Relaxed structures: P4/nmm LaOCl(001) on Fd-3m Si(110)

6 cells of LaOCl(001) on 5 of Si(110), with [120] along [1-11]; the film is strained by +4.7% and −1.2% in the plane and −1.7% along its normal. The learned potential PET-MAD placed the film on the substrate, for up to three pairs of terminations. DFT then relaxed up to 6 Å on each side of the interface, with the rest of the substrate held and the rest of the film rigid, and the same atoms of each slab alone.

The interface (36 Cl, 10 H, 36 La, 36 O and 120 Si atoms), relaxed in r2SCAN+rVV10:
238
Lattice="-7.6806 5.431 0 -3.8403 -10.862 0 0 0 56" pbc="T T F"
H -3.832 -8.639 6.506
H -9.589 -6.282 6.506
H -5.749 -6.282 6.506
H -7.672 -3.208 6.506
H -3.832 -3.208 6.506
H -9.589 -0.851 6.506
H -5.749 -0.851 6.506
H -1.909 -0.851 6.506
H -7.672 2.223 6.506
H -3.832 2.223 6.506
Si -3.832 -9.507 7.723
Si -9.593 -5.411 7.722
Si -5.753 -5.411 7.722
Si -1.913 -5.411 7.722
Si -7.672 -4.076 7.723
Si -3.832 -4.076 7.723
Si -5.753 0.02 7.722
Si -1.913 0.02 7.722
Si -7.672 1.355 7.723
Si -3.832 1.355 7.723
Si -7.675 -8.139 9.622
Si -3.834 -8.139 9.622
Si -9.594 -6.785 9.621
Si -5.754 -6.785 9.621
Si -7.675 -2.708 9.622
Si -3.834 -2.708 9.622
Si -9.594 -1.354 9.621
Si -5.754 -1.354 9.621
Si -1.913 -1.354 9.621
Si -7.675 2.723 9.622
Si -3.836 -9.503 11.535
Si -9.598 -5.427 11.536
Si -5.758 -5.427 11.536
Si -1.918 -5.427 11.536
Si -7.677 -4.072 11.535
Si -3.836 -4.072 11.535
Si -5.758 0.004 11.536
Si -1.918 0.004 11.536
Si -7.677 1.359 11.535
Si -3.836 1.359 11.535
Si -3.84 -8.147 13.449
Si -5.76 -6.789 13.449
Si -7.681 -2.716 13.449
Si -3.84 -2.716 13.449
Si -9.601 -1.358 13.449
Si -5.76 -1.358 13.449
Si -1.92 -1.358 13.449
Si -7.681 2.716 13.449
Si -3.84 2.716 13.449
Si -5.76 4.073 13.449
Si -3.84 -9.504 15.369
Si -9.601 -5.431 15.369
Si -5.76 -5.431 15.369
Si -1.92 -5.431 15.369
Si -7.681 -4.073 15.369
Si -3.84 -4.073 15.369
Si -5.76 0 15.369
Si -1.92 0 15.369
Si -7.681 1.358 15.369
Si -3.84 1.358 15.369
Si -3.84 -8.147 17.29
Si -5.76 -6.789 17.29
Si -7.681 -2.716 17.29
Si -3.84 -2.716 17.29
Si -9.601 -1.358 17.29
Si -5.76 -1.358 17.29
Si -1.92 -1.358 17.29
Si -7.681 2.716 17.29
Si -3.84 2.715 17.29
Si -5.76 4.073 17.29
Si -3.84 -9.504 19.21
Si -9.601 -5.431 19.21
Si -5.76 -5.431 19.21
Si -1.92 -5.431 19.21
Si -7.681 -4.073 19.21
Si -3.84 -4.073 19.21
Si -5.76 0 19.21
Si -1.92 0 19.21
Si -7.681 1.358 19.21
Si -3.84 1.358 19.21
Si -3.84 -8.147 21.13
Si -5.76 -6.789 21.13
Si -7.681 -2.716 21.13
Si -3.84 -2.716 21.13
Si -9.601 -1.358 21.13
Si -5.76 -1.358 21.13
Si -1.92 -1.358 21.13
Si -7.681 2.716 21.13
Si -3.84 2.715 21.13
Si -5.76 4.073 21.13
Si -3.84 -9.504 23.05
Si -9.601 -5.431 23.05
Si -5.76 -5.431 23.05
Si -1.92 -5.431 23.05
Si -7.681 -4.073 23.05
Si -3.84 -4.073 23.05
Si -5.76 0 23.05
Si -1.92 0 23.05
Si -7.681 1.358 23.05
Si -3.84 1.358 23.05
Si -1.948 -1.382 24.941
Si -7.678 -8.13 24.968
Si -3.819 -8.123 24.976
Si -5.75 -6.769 25.007
Si -3.875 -2.755 25.009
Si -7.691 -2.75 24.982
Si -5.786 -1.383 24.961
Si -9.579 -1.345 24.969
Si -7.681 2.738 24.955
Si -5.76 4.071 24.953
Si -1.914 0.16 26.71
Si -7.696 1.323 26.84
Si -3.789 -9.456 26.939
Si -9.571 -5.405 26.853
Si -1.929 -5.441 26.9
Si -7.651 -4.081 26.926
Si -5.771 -0.02 26.886
Si -3.893 1.371 26.88
Si -5.77 -5.51 27.006
Si -3.856 -4.105 26.955
Si -2.097 -1.347 28.402
Si -5.858 -1.681 28.54
Si -7.745 2.936 28.545
Si -5.571 3.843 28.547
Si -3.809 -7.774 28.591
Si -7.811 -2.897 28.936
Si -3.819 -2.789 28.916
Si -9.487 -1.147 28.923
Si -5.928 -6.849 28.974
Si -3.844 2.375 28.987
Cl -2.092 -0.111 30.337
Cl -9.118 -6.109 30.634
Cl -6.134 -0.746 30.679
Cl -8.102 2.225 30.676
Cl -3.241 -8.709 30.774
Cl -4.67 -4.773 31.25
La -5.623 -7.44 32.148
La -7.547 -3.853 32.135
La -9.508 -0.255 32.127
La -3.719 -2.088 32.18
La -5.555 1.645 32.209
La -7.594 5.17 32.365
O -8.516 -2.044 33.264
O -7.545 0.666 33.321
O -3.69 2.503 33.303
O -4.731 -9.301 33.432
O -3.685 -6.621 33.396
O -6.652 -5.677 33.38
O -9.466 -4.749 33.401
O -2.698 -3.859 33.385
O -5.674 -2.893 33.373
O -1.818 -1.184 33.398
O -4.628 -0.201 33.354
O -6.566 3.368 33.447
La -4.683 -4.763 34.486
La -6.604 -1.115 34.525
La -8.488 -6.546 34.598
La -10.424 -2.944 34.571
La -2.769 0.669 34.587
La -8.517 2.422 34.59
Cl -5.639 -7.479 35.879
Cl -7.559 -3.859 35.879
Cl -3.718 -2.048 35.879
Cl -9.479 -0.238 35.879
Cl -5.639 1.572 35.879
Cl -7.559 5.193 35.879
Cl -8.517 -6.573 37.659
Cl -4.677 -4.763 37.659
Cl -10.437 -2.953 37.659
Cl -6.597 -1.142 37.659
Cl -2.756 0.668 37.659
Cl -8.517 2.478 37.659
La -5.639 -7.478 38.975
La -7.559 -3.857 38.975
La -3.719 -2.047 38.975
La -9.479 -0.237 38.975
La -5.639 1.574 38.975
La -7.559 5.194 38.975
O -4.679 -9.289 40.16
O -3.72 -6.573 40.151
O -6.599 -5.668 40.16
O -9.48 -4.762 40.151
O -2.759 -3.858 40.16
O -5.64 -2.952 40.151
O -8.52 -2.047 40.16
O -1.8 -1.142 40.151
O -4.679 -0.237 40.16
O -7.56 0.669 40.151
O -3.72 2.479 40.151
O -6.599 3.384 40.16
La -8.518 -6.572 41.334
La -4.678 -4.761 41.334
La -10.438 -2.951 41.334
La -6.598 -1.141 41.334
La -2.758 0.67 41.334
La -8.518 2.48 41.334
Cl -5.639 -7.479 42.651
Cl -7.559 -3.859 42.651
Cl -3.718 -2.048 42.651
Cl -9.479 -0.238 42.651
Cl -5.639 1.572 42.651
Cl -7.559 5.193 42.651
Cl -8.517 -6.573 44.432
Cl -4.677 -4.763 44.432
Cl -10.437 -2.953 44.432
Cl -6.597 -1.142 44.432
Cl -2.756 0.668 44.432
Cl -8.517 2.478 44.432
La -5.639 -7.476 45.771
La -7.559 -3.855 45.771
La -3.719 -2.045 45.771
La -9.479 -0.235 45.771
La -5.639 1.576 45.771
La -7.559 5.197 45.771
O -4.677 -9.288 46.949
O -3.716 -6.571 46.939
O -6.597 -5.667 46.949
O -9.476 -4.761 46.939
O -2.756 -3.857 46.949
O -5.636 -2.951 46.939
O -8.517 -2.046 46.949
O -1.795 -1.14 46.939
O -4.677 -0.236 46.949
O -7.556 0.67 46.939
O -3.716 2.48 46.939
O -6.597 3.385 46.949
La -8.515 -6.57 48.123
La -4.675 -4.759 48.123
La -10.436 -2.949 48.123
La -6.595 -1.139 48.123
La -2.755 0.672 48.123
La -8.515 2.482 48.123
Cl -5.646 -7.477 49.518
Cl -7.566 -3.857 49.518
Cl -3.725 -2.046 49.518
Cl -9.486 -0.236 49.518
Cl -5.646 1.574 49.518
Cl -7.566 5.195 49.518

The strained slab of P4/nmm LaOCl(001) alone (36 Cl, 36 La and 36 O atoms), relaxed in r2SCAN+rVV10:
108
Lattice="-7.6806 5.431 0 -3.8403 -10.862 0 0 0 32" pbc="T T F"
Cl -8.565 -6.588 6.662
Cl -4.723 -4.778 6.662
Cl -10.482 -2.967 6.662
Cl -6.643 -1.157 6.662
Cl -2.805 0.653 6.662
Cl -8.563 2.463 6.662
La -5.679 -7.492 8.042
La -7.598 -3.871 8.042
La -3.758 -2.061 8.042
La -9.518 -0.251 8.042
La -5.679 1.559 8.042
La -7.597 5.18 8.042
O -4.719 -9.303 9.223
O -3.76 -6.588 9.221
O -6.64 -5.683 9.223
O -9.52 -4.777 9.221
O -2.799 -3.872 9.224
O -5.68 -2.967 9.221
O -8.56 -2.062 9.224
O -1.839 -1.157 9.221
O -4.719 -0.252 9.224
O -7.6 0.653 9.221
O -3.759 2.464 9.222
O -6.639 3.369 9.223
La -8.559 -6.588 10.402
La -4.718 -4.777 10.402
La -10.48 -2.967 10.402
La -6.639 -1.156 10.402
La -2.798 0.654 10.402
La -8.56 2.465 10.402
Cl -5.68 -7.493 11.725
Cl -7.601 -3.872 11.725
Cl -3.76 -2.062 11.725
Cl -9.521 -0.252 11.725
Cl -5.68 1.559 11.725
Cl -7.601 5.179 11.725
Cl -8.559 -6.587 13.505
Cl -4.718 -4.777 13.505
Cl -10.479 -2.967 13.505
Cl -6.638 -1.156 13.505
Cl -2.798 0.654 13.505
Cl -8.559 2.464 13.505
La -5.68 -7.492 14.822
La -7.601 -3.871 14.822
La -3.76 -2.061 14.822
La -9.521 -0.251 14.822
La -5.68 1.56 14.822
La -7.601 5.181 14.822
O -4.721 -9.303 16.006
O -3.762 -6.587 15.997
O -6.641 -5.682 16.006
O -9.522 -4.776 15.997
O -2.801 -3.872 16.006
O -5.682 -2.966 15.997
O -8.561 -2.061 16.006
O -1.841 -1.156 15.997
O -4.721 -0.251 16.006
O -7.602 0.655 15.997
O -3.762 2.465 15.997
O -6.641 3.37 16.006
La -8.56 -6.585 17.18
La -4.719 -4.775 17.18
La -10.48 -2.965 17.18
La -6.64 -1.154 17.18
La -2.799 0.656 17.18
La -8.56 2.466 17.18
Cl -5.68 -7.493 18.498
Cl -7.601 -3.872 18.498
Cl -3.76 -2.062 18.498
Cl -9.521 -0.252 18.498
Cl -5.68 1.559 18.498
Cl -7.601 5.179 18.498
Cl -8.559 -6.587 20.278
Cl -4.718 -4.777 20.278
Cl -10.479 -2.967 20.278
Cl -6.638 -1.156 20.278
Cl -2.798 0.654 20.278
Cl -8.559 2.464 20.278
La -5.68 -7.49 21.617
La -7.601 -3.869 21.617
La -3.76 -2.059 21.617
La -9.521 -0.248 21.617
La -5.68 1.562 21.617
La -7.601 5.183 21.617
O -4.718 -9.302 22.796
O -3.757 -6.585 22.785
O -6.638 -5.681 22.796
O -9.518 -4.775 22.785
O -2.798 -3.871 22.796
O -5.678 -2.965 22.785
O -8.559 -2.06 22.796
O -1.837 -1.154 22.785
O -4.718 -0.25 22.796
O -7.598 0.656 22.785
O -3.757 2.466 22.785
O -6.638 3.371 22.796
La -8.557 -6.584 23.969
La -4.717 -4.773 23.969
La -10.477 -2.963 23.969
La -6.637 -1.153 23.969
La -2.797 0.658 23.969
La -8.557 2.468 23.969
Cl -5.687 -7.491 25.364
Cl -7.607 -3.871 25.364
Cl -3.767 -2.06 25.364
Cl -9.527 -0.25 25.364
Cl -5.687 1.56 25.364
Cl -7.607 5.181 25.364
